Relaxed structures from a DFT study of the reaction O-H* + Hf(NEtMe)4 → O-Hf(NEtMe)3* + HNEtMe (first ligand exchange) on hydroxylated α-Al2O3(0001), with 15.3 bridging OH per nm²

They can include metastable forms and reference structures, such as a clean host or a free molecule. Learned potentials proposed many of the starting structures, and made any amorphous part.

A slab (Al49C9H44HfN3O84), relaxed in r2SCAN+rVV10 with the first 35 atoms held:
190
Lattice="12.5758 0 0 -6.2879 10.891 0 0 0 27.5" pbc="T T F"
Al 0.001 0 6
Al 8.085 1.556 6
Al 3.594 3.112 6
Al -0.897 4.668 6
Al 7.187 6.224 6
Al 2.696 7.78 6
Al -1.796 9.335 6
O 11.002 0.59 6.137
O 1.299 1.069 6.137
O 3.871 1.453 6.137
O 6.511 2.146 6.137
O 9.383 2.625 6.137
O -0.621 3.009 6.137
O 2.019 3.702 6.137
O 4.892 4.181 6.137
O 7.464 4.565 6.137
O -2.472 5.258 6.137
O 0.401 5.737 6.137
O 2.972 6.121 6.137
O 5.612 6.814 6.137
O -4.091 7.293 6.137
O -1.519 7.677 6.137
O 1.121 8.369 6.137
O 3.994 8.848 6.137
O 6.565 9.233 6.137
O -3.37 9.925 6.137
O -0.498 10.404 6.137
O 2.074 10.789 6.137
Al 5.391 1.038 7.002
Al 0.899 2.594 7.002
Al 8.984 4.149 7.002
Al 4.492 5.705 7.002
Al 0.001 7.261 7.002
Al -4.491 8.817 7.002
Al 3.594 10.373 7.002
Al 2.695 0.517 7.281
Al 10.779 2.073 7.282
Al 6.291 3.63 7.279
Al 1.797 5.19 7.28
Al -2.694 6.744 7.28
Al 5.39 8.298 7.282
Al 0.9 9.854 7.281
O 4.271 0.071 8.282
O 6.787 0.56 8.277
O 9.599 0.932 8.278
O -0.216 1.623 8.284
O 2.295 2.119 8.287
O 5.105 2.491 8.283
O 7.872 3.173 8.28
O 10.388 3.666 8.281
O 0.615 4.043 8.284
O 3.377 4.731 8.278
O 5.891 5.222 8.277
O 8.704 5.597 8.276
O -1.116 6.29 8.278
O 1.399 6.784 8.278
O 4.209 7.154 8.277
O 6.973 7.842 8.278
O -3.093 8.341 8.275
O -0.286 8.716 8.276
O 2.478 9.401 8.28
O 4.992 9.891 8.277
O -4.778 10.269 8.28
Al 3.595 3.117 9.145
Al -0.899 4.671 9.148
Al 7.194 6.218 9.148
Al 8.089 1.55 9.152
Al 2.698 7.783 9.167
Al -1.799 9.337 9.151
Al 6.285 10.887 9.151
Al 5.385 1.041 9.612
Al 0.899 2.591 9.611
Al 8.988 4.141 9.612
Al 4.5 5.712 9.602
Al -0.006 7.274 9.605
Al -4.497 8.812 9.612
Al 3.588 10.36 9.617
O 2.974 6.337 10.442
O 8.359 0.121 10.463
O 11.183 0.469 10.466
O 1.104 0.961 10.472
O 3.852 1.686 10.471
O 6.696 2.035 10.464
O 9.206 2.516 10.474
O -0.6 3.222 10.494
O 2.196 3.616 10.491
O 4.7 4.08 10.473
O 7.471 4.782 10.455
O -2.278 5.129 10.465
O 0.207 5.629 10.452
O 5.808 6.695 10.456
O 8.31 7.181 10.462
O -1.525 7.905 10.455
O 1.3 8.257 10.464
O 3.797 8.731 10.47
O 6.557 9.441 10.465
O -3.194 9.815 10.465
O -0.693 10.307 10.461
Al 1.79 5.259 11.332
Al 2.679 0.513 11.384
Al 10.788 2.058 11.401
Al 6.302 3.627 11.382
Al -2.678 6.736 11.382
Al 5.373 8.266 11.409
Al 0.898 9.854 11.385
Al 8.067 1.572 11.727
Al 3.585 3.134 11.709
Al -0.899 4.669 11.723
Al 7.184 6.241 11.712
Al -1.825 9.368 11.722
Al 6.244 10.85 11.719
Al 2.64 7.775 11.775
O 4.215 7.298 12.532
O -0.28 8.897 12.545
O 4.039 0.009 12.619
O 6.93 0.451 12.605
O 9.606 1.1 12.573
O 2.363 2.071 12.591
O 5.108 2.644 12.557
O 7.661 3.094 12.627
O -1.992 3.54 12.63
O 6.045 5.106 12.571
H 3.986 5.276 12.612
O 8.725 5.756 12.562
O -1.287 6.208 12.582
O 1.586 6.616 12.643
H -0.528 6.817 12.568
O 6.772 7.747 12.627
O -2.939 8.222 12.604
O 2.259 9.325 12.631
O 5.112 9.745 12.592
H 3.028 9.92 12.64
O -4.771 10.445 12.562
H 4.793 0.622 12.652
O -0.443 1.464 12.652
H 0.411 1.907 12.707
H 8.404 3.719 12.659
O 0.683 4.333 12.679
O 3.227 4.659 12.683
H 7.52 8.365 12.65
H 1.054 3.441 12.783
H 7.294 0.163 13.446
H 6.387 4.853 13.43
H 9.773 1.331 13.486
H 2.644 1.859 13.489
H 5.311 2.817 13.476
H -1.616 3.277 13.474
H 8.886 6.005 13.472
H 4.273 7.271 13.495
H -2.579 7.964 13.456
H -0.099 9.125 13.457
H 5.387 9.463 13.467
H -4.582 10.604 13.487
Hf 1.824 5.525 14.376
H -0.83 7.471 14.413
H 4.821 4.711 14.769
H 3.756 9.059 14.864
H 0.273 2.043 15.122
H 3.716 3.025 15.141
H 5.671 6.223 15.089
H -0.372 3.696 15.245
H 0.923 9.101 15.195
N 1.72 3.601 15.252
N 3.543 6.281 15.31
H 2.599 1.69 15.432
C 4.82 5.598 15.404
C -0.503 7.486 15.45
H 5.297 8.416 15.484
C 0.431 3.033 15.586
N 0.455 6.416 15.642
H -0.727 9.649 15.6
C 2.803 2.755 15.687
C 4.259 8.649 15.743
C 0.031 8.881 15.792
H -1.402 7.292 16.06
C 3.512 7.41 16.239
H 5.023 5.271 16.435
H 2.473 7.688 16.419
H 4.28 9.424 16.514
H 0.282 2.907 16.67
H 0.316 8.962 16.843
C 0.505 6.02 17.043
C 3.11 2.817 17.184
H 1.256 5.243 17.196
H 3.933 7.097 17.208
H 3.946 2.163 17.444
H -0.465 5.626 17.38
H 3.368 3.84 17.465
H 0.761 6.859 17.706
H 2.247 2.51 17.777

A slab (Al49C9H44HfN3O84), relaxed in r2SCAN+rVV10 with the first 35 atoms held:
190
Lattice="12.5758 0 0 -6.2879 10.891 0 0 0 27.5" pbc="T T F"
Al 0.001 0 6
Al 8.085 1.556 6
Al 3.594 3.112 6
Al -0.897 4.668 6
Al 7.187 6.224 6
Al 2.696 7.78 6
Al -1.796 9.335 6
O 11.002 0.59 6.137
O 1.299 1.069 6.137
O 3.871 1.453 6.137
O 6.511 2.146 6.137
O 9.383 2.625 6.137
O -0.621 3.009 6.137
O 2.019 3.702 6.137
O 4.892 4.181 6.137
O 7.464 4.565 6.137
O -2.472 5.258 6.137
O 0.401 5.737 6.137
O 2.972 6.121 6.137
O 5.612 6.814 6.137
O -4.091 7.293 6.137
O -1.519 7.677 6.137
O 1.121 8.369 6.137
O 3.994 8.848 6.137
O 6.565 9.233 6.137
O -3.37 9.925 6.137
O -0.498 10.404 6.137
O 2.074 10.789 6.137
Al 5.391 1.038 7.002
Al 0.899 2.594 7.002
Al 8.984 4.149 7.002
Al 4.492 5.705 7.002
Al 0.001 7.261 7.002
Al -4.491 8.817 7.002
Al 3.594 10.373 7.002
Al 2.694 0.517 7.281
Al 10.779 2.073 7.282
Al 6.291 3.63 7.279
Al 1.797 5.19 7.279
Al -2.695 6.744 7.28
Al 5.39 8.298 7.282
Al 0.9 9.854 7.281
O 4.271 0.07 8.282
O 6.787 0.56 8.277
O 9.599 0.932 8.278
O -0.216 1.622 8.284
O 2.295 2.118 8.285
O 5.105 2.49 8.281
O 7.872 3.174 8.281
O 10.388 3.666 8.281
O 0.614 4.043 8.283
O 3.378 4.73 8.275
O 5.893 5.222 8.276
O 8.704 5.597 8.277
O -1.116 6.29 8.279
O 1.398 6.785 8.277
O 4.21 7.155 8.275
O 6.973 7.842 8.278
O -3.093 8.34 8.275
O -0.287 8.716 8.276
O 2.477 9.401 8.279
O 4.992 9.892 8.277
O -4.778 10.269 8.28
Al 3.596 3.117 9.14
Al -0.9 4.67 9.149
Al 8.089 1.55 9.152
Al 7.193 6.219 9.15
Al 2.699 7.784 9.164
Al -1.8 9.336 9.152
Al 6.284 10.886 9.153
Al 5.386 1.04 9.612
Al 0.898 2.59 9.608
Al 8.987 4.143 9.614
Al 4.501 5.713 9.602
Al -0.006 7.274 9.605
Al -4.499 8.81 9.614
Al 3.588 10.361 9.618
O 2.971 6.337 10.431
O 8.358 0.124 10.461
O 11.182 0.47 10.469
O 1.102 0.96 10.47
O 3.851 1.684 10.466
O 6.695 2.036 10.465
O 9.206 2.519 10.474
O -0.598 3.221 10.496
O 2.198 3.616 10.483
O 4.702 4.078 10.469
O 7.47 4.782 10.461
O -2.277 5.129 10.468
O 0.21 5.627 10.452
O 5.81 6.694 10.456
O 8.311 7.18 10.462
O -1.523 7.906 10.458
O 1.298 8.256 10.466
O 3.796 8.733 10.466
O 6.555 9.441 10.467
O -3.194 9.814 10.465
O -0.692 10.307 10.464
Al 1.797 5.258 11.323
Al 2.677 0.512 11.38
Al 10.787 2.06 11.402
Al 6.3 3.627 11.387
Al -2.677 6.734 11.386
Al 5.37 8.265 11.414
Al 0.9 9.857 11.384
Al 8.067 1.577 11.726
Al 3.588 3.128 11.698
Al -0.889 4.669 11.725
Al 7.182 6.241 11.717
Al -1.825 9.368 11.725
Al 6.241 10.85 11.724
Al 2.639 7.775 11.77
O 4.212 7.314 12.518
O 4.037 0.012 12.615
O 6.934 0.453 12.607
O 9.604 1.109 12.575
O 2.356 2.074 12.577
O 5.106 2.641 12.555
O 7.658 3.099 12.628
O -1.985 3.544 12.634
O 6.034 5.111 12.582
H 4.017 5.254 12.596
O 8.722 5.759 12.569
O -1.281 6.206 12.58
O 1.593 6.606 12.643
H -0.526 6.821 12.581
O 6.773 7.75 12.626
O -2.934 8.218 12.608
H 7.523 8.367 12.649
O -0.28 8.901 12.559
O 2.253 9.324 12.628
O 5.109 9.747 12.6
O -4.771 10.447 12.563
H 4.788 0.628 12.653
O -0.447 1.464 12.657
H 0.405 1.907 12.72
H 1.078 3.422 12.734
H 8.397 3.729 12.663
O 0.7 4.316 12.681
O 3.243 4.656 12.665
H 3.033 9.904 12.659
H 7.324 0.163 13.436
H 6.368 4.862 13.446
H 9.765 1.354 13.485
H 2.639 1.872 13.476
H 5.287 2.829 13.476
H -1.605 3.273 13.474
H 8.875 6.022 13.478
H 4.219 7.149 13.476
H -2.569 7.95 13.455
H -0.102 9.158 13.464
H 5.392 9.441 13.464
H -4.576 10.608 13.486
Hf 1.871 5.504 14.36
H -0.656 7.559 14.475
H -2.141 5.655 15.026
H 3.005 1.751 15.143
H 0.572 1.951 15.106
H 4.948 4.946 15.072
H 5.659 6.556 15.077
H 2.535 8.321 15.137
H -0.166 3.559 15.25
N 3.553 6.477 15.152
H 3.972 3.223 15.273
N 1.931 3.585 15.269
C 4.852 5.941 15.521
C -0.674 7.165 15.49
H 4.262 8.448 15.481
C 3.049 2.755 15.634
C 0.672 2.942 15.589
H -2.853 7.2 15.56
N 0.46 6.282 15.654
C -2.031 6.492 15.72
C 3.362 7.833 15.657
H -0.585 8.025 16.177
H 0.527 2.786 16.667
H -2.133 6.117 16.739
H 3.153 7.869 16.735
C 5.101 5.833 17.023
C 3.199 2.469 17.131
C 0.662 5.953 17.06
H 6.053 5.334 17.219
H 1.588 5.391 17.192
H 4.137 1.947 17.329
H 2.387 1.841 17.499
H -0.149 5.341 17.479
H 4.305 5.262 17.504
H 5.141 6.817 17.491
H 3.191 3.4 17.7
H 0.731 6.867 17.669

A slab (Al49C9H44HfN3O84), relaxed in r2SCAN+rVV10 with the first 35 atoms held:
190
Lattice="12.5758 0 0 -6.2879 10.891 0 0 0 27.5" pbc="T T F"
Al 0.001 0 6
Al 8.085 1.556 6
Al 3.594 3.112 6
Al -0.897 4.668 6
Al 7.187 6.224 6
Al 2.696 7.78 6
Al -1.796 9.335 6
O 11.002 0.59 6.137
O 1.299 1.069 6.137
O 3.871 1.453 6.137
O 6.511 2.146 6.137
O 9.383 2.625 6.137
O -0.621 3.009 6.137
O 2.019 3.702 6.137
O 4.892 4.181 6.137
O 7.464 4.565 6.137
O -2.472 5.258 6.137
O 0.401 5.737 6.137
O 2.972 6.121 6.137
O 5.612 6.814 6.137
O -4.091 7.293 6.137
O -1.519 7.677 6.137
O 1.121 8.369 6.137
O 3.994 8.848 6.137
O 6.565 9.233 6.137
O -3.37 9.925 6.137
O -0.498 10.404 6.137
O 2.074 10.788 6.137
Al 5.39 1.038 7.002
Al 0.899 2.594 7.002
Al 8.984 4.149 7.002
Al 4.492 5.705 7.002
Al 0.001 7.261 7.002
Al -4.49 8.817 7.002
Al 3.594 10.373 7.002
Al 2.695 0.518 7.281
Al 10.78 2.075 7.281
Al 6.291 3.631 7.282
Al 1.795 5.187 7.28
Al -2.694 6.743 7.282
Al 5.391 8.298 7.282
Al 0.898 9.856 7.28
O 4.275 0.069 8.282
O 6.789 0.562 8.278
O 9.599 0.933 8.276
O -0.214 1.618 8.279
O 2.299 2.116 8.279
O 5.107 2.492 8.282
O 7.869 3.178 8.28
O 10.384 3.671 8.28
O 0.616 4.044 8.279
O 3.376 4.733 8.284
O 5.889 5.224 8.28
O 8.702 5.6 8.281
O -1.116 6.291 8.278
O 1.399 6.785 8.275
O 4.204 7.153 8.281
O 6.972 7.842 8.281
O -3.092 8.339 8.278
O -0.285 8.714 8.279
O 2.477 9.402 8.279
O 4.993 9.891 8.275
O -4.773 10.266 8.277
Al 8.088 1.559 9.149
Al 3.596 3.109 9.148
Al 2.69 7.781 9.147
Al -6.283 10.884 9.148
Al -0.901 4.669 9.158
Al 7.19 6.22 9.153
Al -1.799 9.337 9.153
Al 5.389 1.04 9.614
Al 0.898 2.584 9.606
Al 8.989 4.157 9.619
Al 4.488 5.709 9.612
Al -0.014 7.271 9.605
Al -4.487 8.809 9.617
Al 3.593 10.372 9.607
O 0.211 5.636 10.439
O 8.363 0.127 10.457
O 11.188 0.471 10.457
O 1.121 0.956 10.46
O 3.869 1.68 10.468
O 6.693 2.038 10.471
O 9.199 2.521 10.463
O -0.609 3.228 10.463
O 2.206 3.592 10.47
O 4.693 4.084 10.484
O 7.463 4.786 10.464
O -2.276 5.139 10.481
O 2.955 6.333 10.471
O 5.8 6.701 10.459
O 8.307 7.182 10.475
O -1.523 7.901 10.467
O 1.301 8.26 10.468
O 3.808 8.736 10.455
O 6.567 9.45 10.463
O -3.184 9.812 10.469
O -0.681 10.302 10.465
Al 1.75 5.179 11.325
Al 2.702 0.511 11.4
Al 10.783 2.068 11.376
Al 6.293 3.632 11.395
Al -2.679 6.724 11.422
Al 5.395 8.292 11.39
Al 0.907 9.868 11.379
Al 12.558 0.006 11.714
Al 8.069 1.584 11.723
Al 3.574 3.13 11.717
Al 7.165 6.245 11.72
Al 2.694 7.807 11.718
Al -1.808 9.34 11.719
Al -0.866 4.656 11.752
O 4.221 7.299 12.526
O 6.943 0.452 12.611
O 9.609 1.096 12.565
O -0.408 1.545 12.583
O 2.438 2.02 12.594
H 0.35 2.155 12.571
O 5.103 2.67 12.577
O 7.661 3.1 12.63
O -2.023 3.53 12.611
O 6.026 5.115 12.592
O 8.685 5.761 12.59
O -1.302 6.192 12.575
H 0.65 7.103 12.605
O 6.761 7.763 12.628
O -2.94 8.221 12.617
O -0.255 8.886 12.576
O 2.284 9.334 12.606
O 5.133 9.776 12.597
H 3.04 9.946 12.64
O -4.768 10.442 12.575
O -2.214 10.865 12.626
H 4.819 0.597 12.659
H 8.404 3.727 12.664
O 0.668 4.334 12.656
O 3.158 4.69 12.667
H 3.914 5.316 12.676
O 1.547 6.715 12.655
H 7.513 8.379 12.657
H 7.347 0.17 13.436
H -1.632 3.236 13.437
H 6.382 4.85 13.443
H 5.475 9.487 13.446
H 9.771 1.364 13.469
H 2.722 1.806 13.487
H 5.284 2.877 13.494
H 8.818 6.029 13.499
H -0.996 6.239 13.516
H 4.339 7.447 13.465
H -2.584 8.004 13.481
H -0.155 9.227 13.465
H -4.614 10.698 13.485
Hf 1.611 5.093 14.33
H 0.337 2.192 14.513
H 5.178 5.976 14.862
H 2.465 8.201 14.882
H 0.471 8.001 15.031
N -0.147 6.027 15.09
H -1.131 4.175 15.231
H 4.196 8.077 15.182
N 3.128 6.238 15.266
H 1.557 1.312 15.426
C 0.909 2.207 15.436
H 4.312 4.525 15.362
H -1.242 7.803 15.403
C 3.208 7.667 15.476
N 1.646 3.443 15.59
H -2.159 5.57 15.59
C 4.403 5.601 15.559
C -0.232 7.384 15.598
C -1.139 5.16 15.705
H 0.206 2.059 16.273
H 4.126 2.653 16.545
H 3.083 7.963 16.528
H -0.974 4.991 16.777
C 2.184 3.541 16.943
C 4.938 5.807 16.977
H 2.543 4.559 17.098
H 5.863 5.241 17.116
C 0.069 7.536 17.087
H 2.951 1.516 17.213
H 5.166 6.858 17.16
C 3.302 2.548 17.256
H 1.029 7.07 17.32
H 0.117 8.592 17.366
H 1.368 3.388 17.669
H 4.224 5.483 17.735
H -0.698 7.066 17.704
H 3.698 2.718 18.261

A slab (Al49C9H44HfN3O84), relaxed in r2SCAN+rVV10 with the first 35 atoms held:
190
Lattice="12.5758 0 0 -6.2879 10.891 0 0 0 27.5" pbc="T T F"
Al 0.001 0 6
Al 8.085 1.556 6
Al 3.594 3.112 6
Al -0.897 4.668 6
Al 7.187 6.224 6
Al 2.696 7.78 6
Al -1.796 9.335 6
O 11.002 0.59 6.137
O 1.299 1.069 6.137
O 3.871 1.453 6.137
O 6.511 2.146 6.137
O 9.383 2.625 6.137
O -0.621 3.009 6.137
O 2.019 3.702 6.137
O 4.892 4.181 6.137
O 7.464 4.565 6.137
O -2.472 5.258 6.137
O 0.401 5.737 6.137
O 2.972 6.121 6.137
O 5.612 6.814 6.137
O -4.091 7.293 6.137
O -1.519 7.677 6.137
O 1.121 8.369 6.137
O 3.994 8.848 6.137
O 6.565 9.233 6.137
O -3.37 9.925 6.137
O -0.498 10.404 6.137
O 2.074 10.789 6.137
Al 5.391 1.038 7.002
Al 0.899 2.594 7.002
Al 8.984 4.149 7.002
Al 4.492 5.705 7.002
Al 0.001 7.261 7.002
Al -4.491 8.817 7.002
Al 3.594 10.373 7.002
Al 2.695 0.52 7.282
Al 10.781 2.075 7.282
Al 6.288 3.631 7.281
Al 1.798 5.185 7.282
Al -2.695 6.742 7.28
Al 5.392 8.299 7.281
Al 0.898 9.855 7.278
O 4.276 0.065 8.28
O 6.79 0.556 8.281
O 9.598 0.931 8.281
O -0.216 1.622 8.283
O 2.297 2.117 8.279
O 5.105 2.488 8.278
O 7.871 3.175 8.278
O 10.383 3.67 8.278
O 0.615 4.047 8.279
O 3.377 4.734 8.279
O 5.89 5.226 8.275
O 8.699 5.599 8.276
O -1.114 6.29 8.283
O 1.397 6.787 8.277
O 4.208 7.156 8.277
O 6.971 7.844 8.28
O -3.091 8.335 8.278
O -0.285 8.711 8.279
O 2.477 9.402 8.275
O 4.993 9.895 8.28
O -4.775 10.267 8.28
Al -0.895 4.667 9.15
Al 2.698 7.784 9.128
Al -1.799 9.333 9.146
Al 0.005 0.002 9.158
Al 8.087 1.556 9.152
Al 3.592 3.113 9.156
Al 7.186 6.219 9.15
Al 5.385 1.041 9.61
Al 0.903 2.6 9.62
Al 8.981 4.145 9.61
Al 4.488 5.701 9.614
Al 0.001 7.259 9.61
Al -4.5 8.816 9.614
Al 3.602 10.373 9.609
O 2.948 6.335 10.449
O 8.373 0.111 10.47
O 11.188 0.476 10.475
O 1.113 0.962 10.467
O 3.867 1.676 10.461
O 6.701 2.031 10.458
O 9.202 2.516 10.469
O -0.619 3.233 10.469
O 2.198 3.599 10.478
O 4.707 4.072 10.46
O 7.465 4.783 10.459
O -2.29 5.14 10.462
O 0.214 5.64 10.472
O 5.798 6.698 10.462
O 8.3 7.184 10.463
O -1.509 7.899 10.478
O 1.299 8.276 10.472
O 3.802 8.741 10.456
O 6.56 9.453 10.471
O -3.186 9.805 10.464
O -0.685 10.286 10.462
Al 2.695 0.517 11.386
Al 10.787 2.068 11.396
Al 6.29 3.622 11.385
Al -2.703 6.735 11.381
Al 5.394 8.288 11.412
Al 0.898 9.867 11.355
Al 1.786 5.214 11.452
Al 12.554 0.011 11.735
Al 8.073 1.573 11.728
Al 3.565 3.145 11.724
Al -0.921 4.677 11.712
Al 7.163 6.237 11.721
Al 2.704 7.743 11.662
Al -1.815 9.34 11.715
O 6.931 0.43 12.544
O 4.232 7.316 12.525
H 4.815 0.629 12.588
O 9.609 1.095 12.581
O -0.415 1.539 12.632
O 2.442 2.002 12.604
O 5.107 2.648 12.565
O 7.659 3.084 12.633
O -2.035 3.552 12.621
O 0.616 4.258 12.593
O 3.169 4.661 12.623
O 6.044 5.095 12.592
O 8.708 5.763 12.568
O -1.325 6.215 12.594
H -0.553 6.799 12.557
O 6.778 7.76 12.627
O -2.933 8.221 12.616
O 5.126 9.777 12.614
O -4.762 10.432 12.57
O -2.205 10.878 12.596
H 0.347 2.143 12.665
H 8.405 3.707 12.668
H 3.895 5.305 12.675
O 1.565 6.753 12.697
H 7.533 8.371 12.653
O -0.271 8.922 12.703
O 2.291 9.267 12.672
H 3.054 9.878 12.733
H -1.615 3.269 13.439
H 6.407 4.818 13.436
H -2.53 7.935 13.441
H 7.055 0.183 13.469
H 9.743 1.411 13.475
H 2.8 1.746 13.458
H 5.272 2.903 13.473
H 0.79 4.588 13.476
H 8.854 6.033 13.475
H 4.152 7.518 13.48
H -0.259 9.537 13.474
H 5.464 9.468 13.459
H -4.598 10.671 13.482
Hf 1.388 7.914 14.337
H -0.828 5.379 14.557
H 5.577 6.325 14.689
H 4.506 0.297 14.844
H 8.704 0.001 14.866
H 3.107 5.639 15.006
N 3.3 7.706 15.167
N 0.633 9.814 15.152
H 1.216 4.047 15.347
H 7.368 1.008 15.398
H 3.867 9.712 15.413
C 7.822 0.011 15.509
C -0.426 5.469 15.567
C 5.12 6.023 15.633
C 3.627 6.356 15.648
N 0.383 6.673 15.635
H 5.177 8.566 15.66
H -0.324 3.312 15.816
H 5.251 4.944 15.758
C 4.1 8.727 15.814
H -1.15 8.951 15.802
C 4.849 0.187 15.875
C 0.318 4.187 15.955
C -0.549 9.842 16.017
H 5.365 1.1 16.176
H -1.301 5.577 16.231
H 5.659 6.511 16.447
H 3.973 0.085 16.521
H 1.884 10.829 16.553
H 3.248 6.206 16.672
H 3.94 8.767 16.905
H 0.633 4.198 17
C 0.617 7.056 17.024
H 1.257 7.943 17.086
H -0.248 9.76 17.075
H -0.325 7.294 17.537
H 1.115 6.264 17.596
